Relaxed point defects in BN (P3m1)

Each is one defect in a periodic cell, named by the atoms that it adds and removes. Nearby atoms may have rearranged, and its site needn't be the most stable one. Unless it was free, the lattice is the bulk crystal's, which may come from another functional.

C in place of one N atom (B250CN249, charge -1), relaxed in r2SCAN+rVV10:
500
Lattice="12.7347 0 0 6.3673 11.0285 0 0 0 20.9043" pbc="T T T"
N 0 0 1.578
N 2.549 0.001 1.575
N 5.094 0 1.57
N 7.64 0 1.57
N 10.186 0.001 1.575
N 1.275 2.206 1.575
N 3.82 2.205 1.57
N 6.367 2.205 1.57
N 8.914 2.205 1.57
N 11.459 2.206 1.575
N 2.547 4.411 1.57
N 5.094 4.411 1.57
N 7.641 4.411 1.57
N 10.187 4.411 1.57
N 12.734 4.411 1.571
N 3.82 6.616 1.57
N 6.367 6.616 1.57
N 8.914 6.616 1.57
N 11.461 6.617 1.57
N 14.008 6.617 1.57
N 5.094 8.82 1.575
N 7.641 8.82 1.575
N 10.187 8.823 1.571
N 12.734 8.823 1.57
N 15.281 8.823 1.571
B 2.546 1.47 2.092
B 5.093 1.47 2.09
B 7.641 1.47 2.09
B 10.188 1.47 2.092
B 12.735 1.469 2.092
B 3.82 3.675 2.09
B 6.367 3.676 2.09
B 8.914 3.675 2.09
B 11.461 3.674 2.092
B 14.008 3.674 2.092
B 5.094 5.882 2.09
B 7.64 5.882 2.09
B 10.187 5.881 2.09
B 12.735 5.881 2.09
B 15.282 5.881 2.09
B 6.367 8.088 2.092
B 8.913 8.088 2.092
B 11.46 8.088 2.09
B 14.009 8.088 2.09
B 16.556 8.088 2.092
B 7.639 10.294 2.092
B 10.186 10.294 2.092
B 12.735 10.294 2.09
B 15.283 10.294 2.092
B 17.83 10.294 2.092
N 2.547 1.471 3.658
N 5.094 1.47 3.655
N 7.641 1.47 3.655
N 10.187 1.47 3.658
N 12.734 1.471 3.659
N 3.82 3.676 3.655
N 6.367 3.676 3.655
N 8.914 3.676 3.655
N 11.461 3.677 3.657
N 14.008 3.677 3.657
N 5.094 5.881 3.655
N 7.641 5.881 3.655
N 10.188 5.882 3.655
N 12.734 5.882 3.655
N 15.281 5.882 3.655
N 6.367 8.087 3.658
N 8.915 8.087 3.657
N 11.461 8.087 3.655
N 14.008 8.087 3.655
N 16.554 8.087 3.657
N 7.641 10.293 3.659
N 10.188 10.293 3.657
N 12.734 10.293 3.655
N 15.281 10.293 3.657
N 17.828 10.293 3.659
B 1.273 0.735 4.175
B 3.82 0.735 4.174
B 6.367 0.735 4.174
B 8.915 0.735 4.174
B 11.462 0.735 4.175
B 2.547 2.941 4.174
B 5.094 2.941 4.173
B 7.641 2.941 4.173
B 10.188 2.941 4.174
B 12.735 2.941 4.175
B 3.82 5.147 4.174
B 6.367 5.147 4.173
B 8.914 5.147 4.174
B 11.461 5.147 4.174
B 14.008 5.147 4.174
B 5.094 7.353 4.174
B 7.641 7.353 4.174
B 10.188 7.352 4.174
B 12.735 7.352 4.174
B 15.282 7.352 4.174
B 6.367 9.558 4.175
B 8.914 9.558 4.175
B 11.461 9.558 4.174
B 14.008 9.558 4.174
B 16.555 9.558 4.175
N 1.274 0.735 5.739
N 3.821 0.735 5.739
N 6.367 0.735 5.738
N 8.914 0.735 5.739
N 11.461 0.735 5.74
N 2.547 2.941 5.739
N 5.094 2.941 5.738
N 7.641 2.941 5.738
N 10.188 2.941 5.739
N 12.735 2.941 5.739
N 3.82 5.147 5.738
N 6.367 5.146 5.738
N 8.914 5.147 5.738
N 11.461 5.147 5.739
N 14.008 5.147 5.739
N 5.094 7.352 5.739
N 7.641 7.352 5.739
N 10.188 7.352 5.739
N 12.735 7.352 5.739
N 15.281 7.352 5.739
N 6.367 9.558 5.739
N 8.915 9.558 5.739
N 11.462 9.558 5.739
N 14.008 9.558 5.739
N 16.555 9.558 5.739
B 0 0 6.258
B 2.547 0 6.258
B 5.094 0 6.258
B 7.641 0 6.258
B 10.188 0 6.258
B 1.274 2.206 6.258
B 3.82 2.206 6.258
B 6.367 2.206 6.257
B 8.914 2.206 6.258
B 11.461 2.206 6.258
B 2.547 4.411 6.258
B 5.094 4.411 6.257
B 7.641 4.411 6.257
B 10.188 4.411 6.258
B 12.735 4.411 6.258
B 3.82 6.617 6.258
B 6.367 6.617 6.258
B 8.915 6.617 6.258
B 11.462 6.617 6.258
B 14.008 6.617 6.258
B 5.094 8.823 6.258
B 7.641 8.823 6.258
B 10.188 8.823 6.258
B 12.735 8.823 6.258
B 15.282 8.823 6.258
N 0 0 7.821
N 2.547 0 7.821
N 5.094 0 7.821
N 7.641 0 7.821
N 10.187 0 7.821
N 1.274 2.206 7.821
N 3.821 2.206 7.821
N 6.367 2.206 7.82
N 8.914 2.206 7.821
N 11.461 2.206 7.821
N 2.547 4.411 7.821
N 5.094 4.411 7.82
N 7.641 4.411 7.82
N 10.188 4.411 7.821
N 12.735 4.411 7.821
N 3.82 6.617 7.821
N 6.367 6.617 7.821
N 8.914 6.617 7.821
N 11.461 6.617 7.821
N 14.008 6.617 7.821
N 5.094 8.822 7.821
N 7.641 8.822 7.821
N 10.188 8.823 7.821
N 12.735 8.823 7.821
N 15.281 8.823 7.821
B 2.547 1.471 8.341
B 5.094 1.471 8.341
B 7.641 1.47 8.341
B 10.188 1.47 8.341
B 12.735 1.47 8.341
B 3.821 3.676 8.341
B 6.368 3.676 8.341
B 8.914 3.676 8.341
B 11.461 3.676 8.341
B 14.008 3.676 8.341
B 5.094 5.882 8.341
B 7.641 5.882 8.341
B 10.188 5.882 8.342
B 12.735 5.882 8.342
B 15.282 5.882 8.342
B 6.368 8.087 8.341
B 8.915 8.087 8.341
B 11.461 8.088 8.342
B 14.009 8.088 8.342
B 16.555 8.087 8.341
B 7.641 10.293 8.341
B 10.188 10.293 8.341
B 12.735 10.293 8.342
B 15.282 10.293 8.341
B 17.829 10.293 8.341
N 2.547 1.471 9.903
N 5.094 1.471 9.903
N 7.641 1.471 9.903
N 10.188 1.471 9.903
N 12.735 1.471 9.903
N 3.821 3.676 9.903
N 6.367 3.676 9.903
N 8.914 3.676 9.903
N 11.461 3.676 9.903
N 14.009 3.676 9.903
N 5.094 5.881 9.903
N 7.641 5.881 9.903
N 10.188 5.882 9.903
N 12.735 5.882 9.903
N 15.282 5.882 9.903
N 6.367 8.087 9.903
N 8.915 8.087 9.903
N 11.461 8.087 9.903
N 14.008 8.087 9.903
N 16.555 8.087 9.903
N 7.641 10.293 9.903
N 10.188 10.293 9.903
N 12.735 10.293 9.903
N 15.281 10.293 9.903
N 17.828 10.293 9.903
B 1.274 0.735 10.425
B 3.821 0.736 10.424
B 6.368 0.736 10.425
B 8.914 0.736 10.424
B 11.462 0.735 10.425
B 2.548 2.941 10.425
B 5.094 2.941 10.424
B 7.641 2.941 10.425
B 10.188 2.941 10.424
B 12.735 2.941 10.425
B 3.821 5.147 10.425
B 6.368 5.147 10.425
B 8.914 5.147 10.425
B 11.462 5.147 10.425
B 14.009 5.147 10.425
B 5.094 7.352 10.424
B 7.641 7.352 10.424
B 10.188 7.352 10.425
B 12.735 7.352 10.425
B 15.282 7.352 10.425
B 6.368 9.558 10.425
B 8.915 9.558 10.425
B 11.461 9.558 10.425
B 14.009 9.558 10.425
B 16.555 9.558 10.425
N 1.274 0.736 11.984
N 3.822 0.736 11.984
N 6.368 0.735 11.985
N 8.913 0.736 11.984
N 11.461 0.736 11.984
N 2.548 2.942 11.984
N 5.094 2.941 11.985
N 7.641 2.941 11.985
N 10.187 2.942 11.984
N 12.735 2.942 11.984
N 3.821 5.147 11.985
N 6.368 5.146 11.985
N 8.914 5.147 11.985
N 11.461 5.147 11.985
N 14.009 5.147 11.985
N 5.094 7.351 11.984
N 7.641 7.351 11.984
N 10.188 7.352 11.985
N 12.735 7.352 11.985
N 15.282 7.352 11.985
N 6.368 9.557 11.984
N 8.915 9.558 11.984
N 11.462 9.558 11.985
N 14.008 9.558 11.985
N 16.555 9.558 11.984
B 0 0 12.51
B 2.548 0.001 12.507
B 5.094 0.001 12.507
B 7.641 0.001 12.507
B 10.188 0.001 12.507
B 1.275 2.206 12.507
B 3.821 2.206 12.507
B 6.368 2.206 12.507
B 8.915 2.206 12.507
B 11.461 2.206 12.507
B 2.548 4.411 12.507
B 5.095 4.411 12.507
B 7.641 4.411 12.507
B 10.188 4.411 12.507
B 12.735 4.411 12.507
B 3.821 6.617 12.507
B 6.368 6.617 12.507
B 8.914 6.617 12.507
B 11.462 6.617 12.507
B 14.009 6.617 12.507
B 5.095 8.823 12.507
B 7.641 8.823 12.507
B 10.188 8.823 12.507
B 12.735 8.823 12.507
B 15.283 8.823 12.507
N 0 0 14.063
N 2.55 0.001 14.062
N 5.095 0.001 14.066
N 7.64 0.001 14.066
N 10.185 0.001 14.062
N 1.276 2.208 14.062
N 3.822 2.206 14.066
N 6.368 2.206 14.066
N 8.914 2.206 14.066
N 11.46 2.208 14.062
N 2.548 4.412 14.066
N 5.095 4.411 14.066
N 7.641 4.411 14.066
N 10.187 4.412 14.066
N 12.735 4.412 14.065
N 3.821 6.616 14.066
N 6.368 6.616 14.066
N 8.915 6.616 14.066
N 11.462 6.617 14.066
N 14.008 6.617 14.066
N 5.094 8.82 14.062
N 7.642 8.82 14.062
N 10.189 8.823 14.065
N 12.735 8.823 14.066
N 15.281 8.823 14.065
B 2.546 1.47 14.595
B 5.094 1.471 14.594
B 7.642 1.471 14.594
B 10.189 1.47 14.595
B 12.735 1.474 14.595
B 3.821 3.676 14.594
B 6.368 3.677 14.593
B 8.915 3.676 14.594
B 11.461 3.676 14.594
B 14.009 3.676 14.594
B 5.095 5.882 14.594
B 7.641 5.882 14.594
B 10.188 5.882 14.593
B 12.735 5.882 14.593
B 15.283 5.882 14.593
B 6.368 8.089 14.595
B 8.914 8.088 14.594
B 11.461 8.088 14.593
B 14.009 8.088 14.593
B 16.556 8.088 14.594
B 7.644 10.292 14.595
B 10.188 10.294 14.594
B 12.735 10.294 14.593
B 15.283 10.294 14.594
B 17.826 10.292 14.595
N 12.735 1.482 16.148
N 7.651 10.288 16.148
N 17.819 10.288 16.148
N 2.547 1.471 16.164
N 5.095 1.471 16.165
N 7.641 1.471 16.165
N 10.188 1.471 16.164
N 3.821 3.677 16.165
N 6.368 3.676 16.165
N 8.915 3.677 16.165
N 11.461 3.68 16.164
N 14.01 3.68 16.163
N 5.094 5.882 16.165
N 7.641 5.882 16.165
N 10.189 5.882 16.165
N 12.735 5.883 16.165
N 15.282 5.882 16.165
N 6.368 8.088 16.164
N 8.917 8.085 16.163
N 11.462 8.087 16.165
N 14.008 8.087 16.165
N 16.553 8.085 16.163
N 10.192 10.292 16.163
N 12.735 10.293 16.165
N 15.278 10.292 16.163
B 0 0 16.708
B 3.817 2.204 16.695
B 6.367 2.205 16.694
B 8.918 2.204 16.695
B 11.468 2.204 16.698
B 14.002 2.204 16.698
B 5.093 4.412 16.694
B 7.642 4.412 16.694
B 10.189 4.412 16.695
B 12.735 4.411 16.695
B 15.28 4.412 16.694
B 6.368 6.621 16.695
B 8.915 6.618 16.695
B 11.462 6.617 16.694
B 14.008 6.617 16.694
B 16.554 6.618 16.695
B 7.642 8.83 16.698
B 10.188 8.823 16.694
B 12.735 8.823 16.694
B 15.282 8.823 16.695
B 17.827 8.83 16.698
B 8.909 11.024 16.698
B 11.461 11.027 16.694
B 14.009 11.027 16.695
B 16.56 11.024 16.698
C 0 0 18.271
N 5.099 0 18.267
N 7.636 0 18.267
N 3.823 2.207 18.268
N 6.367 2.206 18.268
N 8.911 2.207 18.268
N 11.452 2.224 18.267
N 14.017 2.224 18.267
N 2.549 4.416 18.267
N 5.095 4.411 18.268
N 7.64 4.411 18.268
N 10.185 4.416 18.267
N 12.735 4.414 18.267
N 3.818 6.613 18.267
N 6.367 6.614 18.268
N 8.917 6.613 18.267
N 11.462 6.617 18.267
N 14.008 6.617 18.267
N 7.652 8.806 18.267
N 10.19 8.821 18.267
N 12.735 8.822 18.267
N 15.279 8.821 18.267
N 17.817 8.806 18.267
N 8.935 11.027 18.267
N 16.535 11.027 18.267
B 2.541 1.467 18.79
B 5.093 1.47 18.794
B 7.642 1.47 18.794
B 10.194 1.467 18.79
B 12.735 1.458 18.795
B 3.82 3.676 18.794
B 6.367 3.676 18.794
B 8.915 3.676 18.794
B 11.458 3.673 18.792
B 14.012 3.673 18.792
B 5.095 5.883 18.794
B 7.641 5.883 18.794
B 10.187 5.881 18.794
B 12.735 5.88 18.794
B 15.283 5.881 18.794
B 6.368 8.095 18.79
B 8.91 8.086 18.792
B 11.46 8.089 18.794
B 14.01 8.089 18.794
B 16.559 8.086 18.792
B 7.631 10.3 18.795
B 10.187 10.297 18.792
B 12.735 10.295 18.794
B 15.283 10.297 18.792
B 17.839 10.299 18.795
N 2.545 1.469 20.372
N 5.094 1.47 20.37
N 7.641 1.47 20.371
N 10.19 1.469 20.372
N 12.735 1.48 20.39
N 3.82 3.676 20.37
N 6.367 3.676 20.37
N 8.915 3.676 20.371
N 11.461 3.678 20.372
N 14.009 3.678 20.372
N 5.094 5.882 20.37
N 7.641 5.882 20.37
N 10.188 5.882 20.371
N 12.735 5.883 20.37
N 15.281 5.882 20.371
N 6.367 8.09 20.372
N 8.916 8.086 20.372
N 11.462 8.087 20.37
N 14.008 8.087 20.37
N 16.554 8.086 20.372
N 7.649 10.288 20.39
N 10.19 10.293 20.372
N 12.735 10.293 20.371
N 15.28 10.293 20.372
N 17.82 10.288 20.39
B 0 0 20.892
B 3.816 2.203 20.895
B 6.367 2.204 20.896
B 8.919 2.203 20.895
B 11.467 2.203 20.898
B 14.002 2.203 20.898
B 5.093 4.412 20.896
B 7.641 4.412 20.896
B 10.19 4.411 20.896
B 12.734 4.41 20.895
B 15.279 4.411 20.896
B 6.367 6.623 20.895
B 8.915 6.619 20.896
B 11.461 6.617 20.896
B 14.008 6.617 20.896
B 16.554 6.619 20.896
B 7.642 8.829 20.898
B 10.186 8.823 20.895
B 12.735 8.822 20.896
B 15.283 8.823 20.895
B 17.827 8.829 20.898
B 8.909 11.024 20.898
B 11.46 11.027 20.896
B 14.01 11.027 20.896
B 16.56 11.024 20.898

C in place of one N atom (B250CN249, atomic moments summing to 0.8 μB), loosely relaxed in r2SCAN+rVV10:
500
Lattice="12.7347 0 0 6.3673 11.0285 0 0 0 20.9043" pbc="T T T"
B 0.006 0.001 0.004
B 5.09 0 0.001
B 7.637 0.002 0.002
B 10.184 0.004 0.009
B 3.815 2.203 -0.001
B 6.364 2.206 0.001
B 8.911 2.207 0.002
B 11.459 2.208 0.01
B 14.005 2.205 0.004
B 5.091 4.411 0
B 7.639 4.412 0.001
B 10.185 4.413 0.002
B 12.731 4.412 0.001
B 15.279 4.41 0
B 3.82 6.616 0
B 6.366 6.618 0.001
B 8.913 6.618 0.002
B 11.459 6.617 0.001
B 14.006 6.617 0.001
B 5.096 8.821 0.007
B 7.643 8.823 0.008
B 10.186 8.822 0.002
B 12.732 8.823 0.001
B 15.279 8.823 0.002
B 8.911 11.025 0.005
N -0.001 0 1.577
N 2.547 -0.001 1.58
N 5.092 0 1.576
N 7.639 0 1.575
N 10.186 0.002 1.579
N 3.819 2.205 1.574
N 6.365 2.205 1.575
N 8.912 2.206 1.577
N 11.457 2.207 1.581
N 14.007 2.206 1.578
N 5.092 4.411 1.574
N 7.639 4.411 1.576
N 10.186 4.412 1.577
N 12.733 4.411 1.576
N 15.28 4.411 1.573
N 3.819 6.617 1.574
N 6.366 6.616 1.576
N 8.913 6.616 1.577
N 11.459 6.617 1.576
N 14.007 6.617 1.574
N 5.094 8.822 1.577
N 7.64 8.82 1.582
N 10.186 8.822 1.577
N 12.733 8.823 1.575
N 15.281 8.823 1.575
B 2.546 1.47 2.1
B 5.092 1.47 2.098
B 7.639 1.471 2.099
B 10.185 1.472 2.103
B 12.733 1.47 2.102
B 3.819 3.676 2.098
B 6.366 3.676 2.098
B 8.912 3.677 2.1
B 11.459 3.677 2.101
B 14.006 3.676 2.099
B 5.093 5.881 2.098
B 7.64 5.881 2.099
B 10.186 5.882 2.1
B 12.733 5.882 2.098
B 15.28 5.882 2.098
B 6.367 8.086 2.102
B 8.913 8.087 2.102
B 11.46 8.087 2.099
B 14.006 8.087 2.098
B 16.554 8.087 2.099
B 7.64 10.293 2.103
B 10.186 10.293 2.1
B 12.733 10.294 2.099
B 15.28 10.294 2.1
B 17.828 10.294 2.102
N 2.546 1.47 3.661
N 5.093 1.47 3.66
N 7.639 1.471 3.661
N 10.186 1.471 3.663
N 12.733 1.47 3.662
N 3.819 3.676 3.659
N 6.366 3.676 3.66
N 8.913 3.677 3.661
N 11.46 3.677 3.662
N 14.007 3.677 3.66
N 5.093 5.882 3.66
N 7.64 5.882 3.661
N 10.186 5.882 3.661
N 12.733 5.882 3.66
N 15.281 5.882 3.659
N 6.366 8.087 3.662
N 8.914 8.087 3.662
N 11.46 8.087 3.661
N 14.007 8.088 3.659
N 16.554 8.087 3.66
N 7.64 10.293 3.663
N 10.187 10.293 3.661
N 12.733 10.293 3.66
N 15.28 10.293 3.66
N 17.828 10.293 3.662
B 1.273 0.735 4.182
B 3.82 0.735 4.181
B 6.366 0.735 4.18
B 8.913 0.735 4.181
B 11.46 0.736 4.182
B 2.546 2.941 4.18
B 5.093 2.941 4.18
B 7.64 2.941 4.181
B 10.187 2.942 4.182
B 12.734 2.941 4.181
B 3.819 5.147 4.18
B 6.366 5.147 4.18
B 8.913 5.147 4.181
B 11.46 5.147 4.181
B 14.007 5.147 4.18
B 5.093 7.352 4.181
B 7.64 7.352 4.182
B 10.187 7.352 4.181
B 12.734 7.352 4.18
B 15.281 7.352 4.18
B 6.367 9.557 4.182
B 8.914 9.558 4.182
B 11.46 9.558 4.181
B 14.007 9.558 4.181
B 16.554 9.558 4.181
N 1.273 0.735 5.744
N 3.82 0.735 5.743
N 6.366 0.735 5.743
N 8.913 0.735 5.743
N 11.46 0.735 5.744
N 2.546 2.941 5.742
N 5.093 2.941 5.742
N 7.64 2.941 5.743
N 10.187 2.941 5.744
N 12.734 2.941 5.743
N 3.819 5.147 5.742
N 6.366 5.147 5.743
N 8.913 5.147 5.744
N 11.46 5.147 5.743
N 14.007 5.147 5.742
N 5.093 7.352 5.743
N 7.64 7.352 5.744
N 10.187 7.352 5.744
N 12.734 7.352 5.743
N 15.281 7.352 5.742
N 6.366 9.558 5.744
N 8.914 9.558 5.744
N 11.46 9.558 5.743
N 14.007 9.558 5.743
N 16.554 9.558 5.742
B 0 0 6.264
B 2.547 0 6.263
B 5.093 0 6.263
B 7.64 0 6.263
B 10.187 0 6.263
B 1.273 2.206 6.263
B 3.82 2.206 6.262
B 6.367 2.206 6.262
B 8.913 2.206 6.263
B 11.461 2.206 6.263
B 2.546 4.412 6.262
B 5.093 4.412 6.262
B 7.64 4.412 6.263
B 10.187 4.412 6.263
B 12.734 4.412 6.263
B 3.82 6.617 6.262
B 6.367 6.617 6.263
B 8.914 6.617 6.263
B 11.461 6.617 6.263
B 14.008 6.617 6.262
B 5.093 8.823 6.263
B 7.641 8.823 6.264
B 10.187 8.823 6.263
B 12.734 8.823 6.263
B 15.281 8.823 6.262
N -0.001 0 7.825
N 2.547 0 7.825
N 5.093 0 7.825
N 7.64 0 7.825
N 10.187 0 7.825
N 1.273 2.206 7.825
N 3.82 2.206 7.825
N 6.367 2.206 7.825
N 8.913 2.206 7.825
N 11.46 2.206 7.825
N 2.546 4.412 7.825
N 5.093 4.412 7.824
N 7.64 4.412 7.825
N 10.187 4.412 7.825
N 12.734 4.412 7.825
N 3.82 6.617 7.825
N 6.367 6.617 7.825
N 8.914 6.617 7.825
N 11.461 6.617 7.825
N 14.007 6.617 7.825
N 5.093 8.823 7.825
N 7.64 8.823 7.825
N 10.188 8.823 7.826
N 12.734 8.823 7.825
N 15.281 8.823 7.825
B 2.547 1.471 8.345
B 5.094 1.471 8.344
B 7.64 1.471 8.344
B 10.187 1.471 8.345
B 12.734 1.471 8.345
B 3.82 3.677 8.344
B 6.367 3.677 8.344
B 8.914 3.677 8.345
B 11.461 3.677 8.345
B 14.008 3.677 8.344
B 5.093 5.882 8.344
B 7.64 5.882 8.345
B 10.188 5.882 8.345
B 12.734 5.882 8.345
B 15.281 5.882 8.344
B 6.367 8.088 8.345
B 8.914 8.088 8.345
B 11.461 8.088 8.345
B 14.008 8.088 8.345
B 16.555 8.088 8.344
B 7.641 10.293 8.345
B 10.188 10.293 8.345
B 12.734 10.293 8.345
B 15.281 10.293 8.344
B 17.828 10.293 8.345
N 2.547 1.471 9.906
N 5.094 1.471 9.906
N 7.64 1.471 9.906
N 10.187 1.471 9.906
N 12.734 1.471 9.907
N 3.821 3.677 9.906
N 6.367 3.677 9.906
N 8.914 3.677 9.907
N 11.461 3.677 9.907
N 14.008 3.677 9.907
N 5.094 5.882 9.906
N 7.64 5.881 9.907
N 10.187 5.882 9.907
N 12.734 5.882 9.907
N 15.281 5.882 9.907
N 6.367 8.087 9.907
N 8.914 8.087 9.907
N 11.461 8.088 9.907
N 14.008 8.088 9.907
N 16.555 8.087 9.907
N 7.641 10.293 9.907
N 10.188 10.294 9.907
N 12.734 10.294 9.907
N 15.281 10.293 9.906
N 17.828 10.293 9.907
B 1.274 0.736 10.427
B 3.821 0.736 10.426
B 6.367 0.736 10.426
B 8.914 0.736 10.426
B 11.461 0.736 10.427
B 2.547 2.942 10.426
B 5.094 2.942 10.426
B 7.641 2.942 10.426
B 10.187 2.942 10.427
B 12.735 2.942 10.427
B 3.82 5.147 10.426
B 6.367 5.147 10.427
B 8.914 5.147 10.427
B 11.461 5.147 10.427
B 14.008 5.147 10.427
B 5.094 7.352 10.426
B 7.641 7.352 10.427
B 10.188 7.352 10.427
B 12.735 7.353 10.427
B 15.282 7.353 10.427
B 6.367 9.558 10.427
B 8.915 9.558 10.427
B 11.461 9.558 10.427
B 14.008 9.559 10.427
B 16.555 9.558 10.426
N 1.275 0.736 11.987
N 3.822 0.737 11.987
N 6.368 0.736 11.988
N 8.913 0.736 11.988
N 11.461 0.736 11.988
N 2.549 2.942 11.987
N 5.095 2.942 11.988
N 7.641 2.941 11.988
N 10.186 2.942 11.988
N 12.735 2.942 11.988
N 3.821 5.147 11.988
N 6.367 5.146 11.989
N 8.914 5.146 11.989
N 11.461 5.147 11.989
N 14.009 5.147 11.989
N 5.094 7.351 11.988
N 7.641 7.351 11.988
N 10.188 7.352 11.989
N 12.735 7.352 11.989
N 15.282 7.352 11.989
N 6.368 9.557 11.988
N 8.915 9.558 11.988
N 11.462 9.558 11.989
N 14.009 9.558 11.989
N 16.555 9.558 11.988
B 0.001 0.001 12.508
B 2.549 0.001 12.507
B 5.095 0.001 12.508
B 7.641 0.001 12.508
B 10.187 0.001 12.507
B 1.275 2.207 12.507
B 3.822 2.207 12.508
B 6.368 2.207 12.509
B 8.914 2.207 12.509
B 11.46 2.207 12.507
B 2.548 4.412 12.508
B 5.094 4.412 12.509
B 7.641 4.411 12.509
B 10.188 4.412 12.509
B 12.735 4.412 12.509
B 3.821 6.617 12.509
B 6.368 6.616 12.509
B 8.915 6.617 12.509
B 11.462 6.617 12.509
B 14.009 6.617 12.509
B 5.095 8.822 12.507
B 7.642 8.821 12.507
B 10.189 8.823 12.508
B 12.736 8.823 12.509
B 15.282 8.823 12.509
N 0.002 0 14.065
N 2.552 0.001 14.065
N 5.096 0.001 14.07
N 7.642 0 14.071
N 10.188 0.001 14.067
N 1.276 2.208 14.066
N 3.822 2.207 14.07
N 6.368 2.206 14.071
N 8.915 2.206 14.071
N 11.461 2.207 14.066
N 2.548 4.413 14.07
N 5.094 4.412 14.071
N 7.641 4.411 14.072
N 10.189 4.412 14.071
N 12.736 4.412 14.07
N 3.821 6.618 14.071
N 6.367 6.616 14.071
N 8.915 6.616 14.071
N 11.462 6.617 14.071
N 14.01 6.617 14.071
N 5.095 8.821 14.067
N 7.643 8.819 14.066
N 10.19 8.822 14.07
N 12.736 8.823 14.071
N 15.283 8.823 14.071
B 2.548 1.47 14.593
B 5.095 1.471 14.595
B 7.642 1.471 14.594
B 10.19 1.471 14.594
B 12.735 1.474 14.591
B 3.821 3.677 14.596
B 6.367 3.677 14.595
B 8.915 3.676 14.595
B 11.462 3.676 14.594
B 14.009 3.677 14.594
B 5.094 5.882 14.596
B 7.641 5.882 14.595
B 10.189 5.882 14.595
B 12.736 5.882 14.595
B 15.283 5.882 14.596
B 6.369 8.088 14.594
B 8.916 8.086 14.595
B 11.463 8.088 14.596
B 14.01 8.088 14.595
B 16.557 8.088 14.595
B 7.648 10.29 14.59
B 10.191 10.293 14.594
B 12.736 10.294 14.595
B 15.284 10.295 14.594
B 17.829 10.293 14.591
N 7.655 10.286 16.148
N 2.549 1.47 16.167
N 5.095 1.471 16.17
N 7.642 1.471 16.17
N 10.191 1.471 16.171
N 12.737 1.482 16.15
N 3.819 3.677 16.171
N 6.367 3.677 16.17
N 8.915 3.676 16.17
N 11.461 3.679 16.169
N 14.009 3.678 16.169
N 5.093 5.883 16.171
N 7.641 5.881 16.171
N 10.189 5.882 16.17
N 12.736 5.882 16.17
N 15.282 5.883 16.171
N 6.371 8.088 16.17
N 8.92 8.084 16.169
N 11.464 8.087 16.171
N 14.011 8.089 16.17
N 16.557 8.089 16.17
N 10.194 10.292 16.169
N 12.737 10.294 16.17
N 15.283 10.294 16.17
N 17.824 10.289 16.154
B 0.015 0.002 16.69
B 5.096 0.001 16.698
B 7.642 0.001 16.698
B 10.196 -0.001 16.697
B 1.271 2.202 16.695
B 3.819 2.205 16.698
B 6.368 2.206 16.699
B 8.917 2.205 16.698
B 11.468 2.206 16.698
B 2.546 4.411 16.698
B 5.093 4.412 16.698
B 7.641 4.411 16.699
B 10.189 4.412 16.698
B 12.735 4.411 16.698
B 3.822 6.619 16.698
B 6.368 6.618 16.699
B 8.916 6.615 16.699
B 11.463 6.617 16.698
B 14.009 6.618 16.698
B 5.1 8.83 16.697
B 7.648 8.825 16.698
B 10.191 8.822 16.699
B 12.737 8.823 16.698
B 15.284 8.824 16.698
B 8.915 11.024 16.695
C 0.035 0.009 18.25
N 5.095 0.001 18.272
N 7.639 0.002 18.273
N 10.183 0.004 18.274
N 1.273 2.207 18.268
N 3.816 2.204 18.273
N 6.365 2.207 18.274
N 8.911 2.207 18.274
N 11.45 2.225 18.276
N 5.09 4.412 18.273
N 7.638 4.411 18.274
N 10.183 4.416 18.274
N 12.732 4.414 18.273
N 15.279 4.411 18.272
N 3.821 6.619 18.273
N 6.366 6.617 18.274
N 8.916 6.612 18.274
N 11.461 6.618 18.273
N 14.008 6.617 18.273
N 5.099 8.826 18.271
N 7.655 8.802 18.274
N 10.189 8.821 18.275
N 12.734 8.823 18.273
N 15.282 8.824 18.274
N 8.927 11.026 18.269
B 2.536 1.463 18.801
B 5.09 1.47 18.802
B 7.638 1.473 18.802
B 10.182 1.477 18.805
B 12.696 1.482 18.823
B 3.816 3.675 18.802
B 6.364 3.677 18.802
B 8.91 3.678 18.802
B 11.451 3.684 18.803
B 13.999 3.679 18.805
B 5.093 5.882 18.802
B 7.639 5.881 18.802
B 10.184 5.882 18.802
B 12.731 5.884 18.803
B 15.277 5.883 18.804
B 6.372 8.088 18.803
B 8.914 8.079 18.802
B 11.459 8.087 18.803
B 14.004 8.087 18.803
B 16.548 8.088 18.808
B 7.636 10.269 18.813
B 10.188 10.289 18.803
B 12.732 10.292 18.803
B 15.272 10.293 18.807
B 17.791 10.288 18.837
N 2.54 1.467 20.377
N 5.09 1.47 20.376
N 7.638 1.471 20.376
N 10.184 1.473 20.38
N 12.724 1.481 20.39
N 3.817 3.675 20.376
N 6.365 3.676 20.376
N 8.911 3.677 20.377
N 11.457 3.679 20.379
N 14.004 3.677 20.376
N 5.092 5.882 20.376
N 7.639 5.883 20.377
N 10.186 5.882 20.378
N 12.733 5.883 20.376
N 15.279 5.882 20.375
N 6.367 8.088 20.378
N 8.914 8.085 20.38
N 11.46 8.088 20.377
N 14.007 8.088 20.376
N 16.553 8.088 20.376
N 7.645 10.284 20.393
N 10.187 10.291 20.378
N 12.733 10.293 20.376
N 15.278 10.294 20.377
N 17.816 10.291 20.385
